Relaxed surfaces of AgZn2AlS4 (I-42m)

Miller indices refer to the conventional cell with roughly a = 5.6 Å, c = 10.6 Å. A slab's termination, or an adsorbate's site, needn't be the most stable one. Unless it was free, the lattice is the bulk crystal's, which may come from another functional.

A (101) slab (6 Ag, 6 Al, 24 S and 12 Zn atoms), relaxed in r2SCAN with the first 22 atoms held:
48
Lattice="6.6017 0 0 -1.9561 10.0545 0 0 0 29.1341" pbc="T T F"
S 1.103 3.939 11.414
S 3.426 8.966 11.414
Ag 4.279 1.073 12.111
Ag 0 6.1 12.111
S 1.918 0.512 12.809
S 4.241 5.539 12.809
Zn 0.978 2.598 13.339
Zn 3.301 7.626 13.339
S 5.382 2.216 14.074
S 1.103 7.243 14.074
Al 4.279 4.123 14.567
Al 0 9.151 14.567
S 2.111 3.727 15.06
S 4.434 8.754 15.06
Zn 5.257 0.621 15.795
Zn 0.978 5.649 15.795
S 5.382 5.012 16.326
S 1.103 10.039 16.326
Ag 1.956 2.146 17.023
Ag 4.279 7.174 17.023
S 6.197 1.585 17.72
S 1.918 6.612 17.72
S 2.117 9.343 7.782
Ag 6.283 0.047 7.897
S 0.138 4.548 7.857
Zn 3.508 1.145 8.931
Zn -0.957 6.134 8.938
S 3.367 6.09 9.054
S 1.227 1.211 9.216
Al 0.09 3.193 9.54
Al 2.364 8.01 9.613
S 4.531 2.712 10.169
S 0.166 7.73 10.174
Zn 3.247 4.627 10.846
Zn -0.999 9.604 10.918
Zn 0.969 8.681 18.23
Zn 5.36 3.672 18.281
S 3.094 3.373 18.912
S -1.241 8.384 19.005
Al 1.921 5.219 19.528
Al 6.235 0.3 19.588
S 2.035 9.983 19.918
S -0.188 4.689 20.085
Zn 2.445 1.651 20.227
Zn 4.995 6.453 20.16
Ag 2.269 8.043 21.203
S 0.601 1.202 21.314
S 3.123 5.874 21.328

A (101) slab (6 Ag, 6 Al, 24 S and 12 Zn atoms), relaxed in r2SCAN:
48
Lattice="5.5379 0 0 0 11.9859 0 0 0 29.1341" pbc="T T F"
S 4.178 4.274 7.84
S 1.644 9.937 7.796
Ag 0.034 11.622 7.954
Zn 2.991 2.821 8.937
Zn 0.347 8.431 8.952
S 1.383 6.438 9.052
S 3.875 0.64 9.215
Al 5.445 4.797 9.541
Al 2.71 10.708 9.618
S 1.112 2.93 10.171
S 3.996 8.902 10.152
Zn 2.746 6.966 10.846
Zn 5.498 1.045 10.934
S 4.295 5.352 11.435
S 1.465 11.308 11.421
Ag 2.734 3.465 12.029
Ag 5.503 9.38 12.119
S 4.219 1.543 12.829
S 1.503 7.508 12.791
Zn 2.741 11.783 13.346
Zn 0.001 5.793 13.352
S 1.273 3.947 14.06
S 4.01 9.95 14.074
Al 5.521 2.168 14.576
Al 2.752 8.134 14.558
S 1.241 0.353 15.06
S 4.042 6.355 15.074
Zn 2.77 4.51 15.782
Zn 5.51 10.506 15.788
S 4.272 2.795 16.343
S 1.45 8.759 16.305
Ag 2.734 0.922 17.016
Ag 5.503 6.838 17.105
S 1.526 4.951 17.699
S 4.234 10.98 17.714
Zn 2.729 9.258 18.2
Zn 5.515 3.337 18.288
S 1.227 1.401 18.982
S 3.881 7.373 18.963
Al 5.479 11.58 19.516
Al 2.676 5.506 19.593
S 1.106 9.662 19.919
S 4.152 3.865 20.082
Zn 3.116 1.872 20.182
Zn 0.222 7.481 20.197
Ag 2.803 10.666 21.181
S 4.413 0.366 21.338
S 1.409 6.028 21.294

A (101) slab (3 Ag, 3 Al, 12 S and 6 Zn atoms), relaxed in r2SCAN with the first 10 atoms held:
24
Lattice="5.5379 0 0 -2.769 5.9929 0 0 0 28.4369" pbc="T T F"
S -1.269 5.342 11.414
Ag 2.769 3.434 12.111
S 4.269 1.526 12.809
Zn 0 5.791 13.339
S 1.269 3.956 14.074
Al 0 2.155 14.567
S 1.269 0.354 15.06
Zn 2.769 4.512 15.795
S -1.269 2.783 16.326
Ag 2.769 0.875 17.023
S -1.038 4.013 7.726
Ag -2.644 5.724 7.809
Zn 3.079 2.723 8.935
S 3.986 0.626 9.183
Al -0.048 4.775 9.624
S 1.206 2.955 10.138
Zn 0.019 1.065 10.999
S 1.524 4.973 17.649
Zn 0.016 3.34 18.367
S 1.199 1.41 18.913
Al 2.719 5.569 19.553
S -1.445 3.845 20.044
Zn 3.116 1.787 20.16
S 4.094 0.075 21.146

A (110) slab (3 Ag, 3 Al, 12 S and 6 Zn atoms), relaxed in r2SCAN with the first 8 atoms held:
24
Lattice="6.6017 0 0 -1.9561 6.3052 0 0 0 24.3528" pbc="T T F"
S 5.499 0.813 11.116
Zn 3.301 0 11.279
Zn -0.978 3.153 11.279
S 1.22 3.965 11.442
Ag 0 0 13.237
S 2.361 0.895 13.237
Al 2.323 3.153 13.237
S 4.49 3.785 13.237
S 1.132 4.03 6.862
S 5.557 0.769 7.461
Zn -0.621 3.042 7.817
Zn 1.556 5.997 7.817
Ag 2.103 3.315 9.064
Al -1.951 6.302 9.297
S 2.153 0.727 9.366
S 4.589 4.033 9.366
S 1.186 3.99 14.992
Zn 3.276 0.018 15.243
Zn 5.6 3.171 15.243
S 5.488 0.82 15.4
Ag 2.585 2.959 16.75
Al -1.611 6.051 16.663
S 2.256 0.575 17.243
S 4.765 3.98 17.243

A (102) slab (6 Ag, 6 Al, 24 S and 12 Zn atoms), relaxed in r2SCAN:
48
Lattice="5.5379 0 0 0 15.3514 0 0 0 24.2055" pbc="T T F"
S 0.995 5.792 6.827
S 1.609 2.096 7.051
S 1.479 13.193 7.329
S 1.343 9.439 7.397
Ag 0.383 0.075 7.648
Zn 0.321 3.767 7.712
Al 0.29 7.56 7.844
Zn 0.297 11.422 7.969
Ag 2.502 5.659 8.85
Zn 2.658 1.797 9.042
S 3.959 11.448 9.224
Al 2.692 13.37 9.177
S 4.152 3.702 9.258
S 4.172 7.604 9.301
Zn 2.754 9.48 9.276
S 3.998 15.211 9.268
S 1.21 1.826 10.98
Al 5.457 3.668 11.101
S 1.228 5.537 11.13
S 1.474 13.404 11.104
Zn 5.471 15.193 11.108
S 1.44 9.292 11.221
Ag 5.523 11.381 11.237
Zn 5.477 7.49 11.291
Zn 2.708 5.548 12.915
Ag 2.754 1.657 12.969
S 4.209 3.747 12.985
S 3.997 7.501 13.075
Al 2.688 9.371 13.104
Zn 2.702 13.197 13.097
S 4.243 14.986 13.102
S 3.979 11.212 13.225
Zn 5.523 3.558 14.929
S 1.403 5.434 14.904
S 1.383 9.337 14.947
S 1.229 13.178 14.938
S 1.19 1.59 14.981
Al 5.461 15.019 15.029
Zn 5.427 11.241 15.164
Ag 5.271 7.379 15.355
Zn 3.066 1.617 16.236
Al 3.059 5.479 16.361
Zn 3.09 9.271 16.493
Ag 3.152 12.963 16.558
S 4.112 3.599 16.808
S 4.248 15.197 16.877
S 4.378 10.942 17.154
S 3.764 7.246 17.378

A (001) slab (3 Ag, 3 Al, 12 S and 6 Zn atoms), relaxed in r2SCAN:
24
Lattice="5.5379 0 0 0 5.5379 0 0 0 30.3447" pbc="T T F"
S 1.659 1.425 8.422
Zn 0 2.769 8.365
S 3.879 4.113 8.422
Ag 0 0 9.751
Al 2.769 2.769 9.86
S 4.061 1.498 11.224
S 1.477 4.04 11.224
Zn 2.769 0 12.5
Zn 0 2.769 12.529
S 1.274 1.266 13.803
S 4.264 4.272 13.803
Al 0 0 15.172
Ag 2.769 2.769 15.172
S 4.264 1.266 16.542
S 1.274 4.272 16.542
Zn 2.769 0 17.845
Zn 0 2.769 17.816
S 1.477 1.498 19.121
S 4.061 4.04 19.121
Al 2.769 2.769 20.485
Ag 0 0 20.594
S 3.879 1.425 21.923
S 1.659 4.113 21.923
Zn 0 2.769 21.98
